Relaxed crystal structures

TaB2 (P-6m2), relaxed in r2SCAN:
{"group": "P-6m2", "cell": {"a": 3.029, "c": 11.31}, "sites": [["Ta", "2g", 0, 0, 0.1492], ["Ta", "1d", "1/3", "2/3", 0.5], ["B", "1c", "1/3", "2/3", 0], ["B", "1e", "2/3", "1/3", 0], ["B", "2h", "1/3", "2/3", 0.2971], ["B", "2g", 0, 0, 0.3478]]}

MoB2 (P-6m2), relaxed in r2SCAN:
{"group": "P-6m2", "cell": {"a": 3.028, "c": 17.097}, "sites": [["Mo", "1a", 0, 0, 0], ["Mo", "2g", 0, 0, 0.1858], ["Mo", "2h", "1/3", "2/3", 0.4079], ["B", "2h", "1/3", "2/3", 0.0968], ["B", "2i", "2/3", "1/3", 0.0945], ["B", "2h", "1/3", "2/3", 0.2792], ["B", "2g", 0, 0, 0.3158], ["B", "1b", 0, 0, 0.5], ["B", "1f", "2/3", "1/3", 0.5]]}
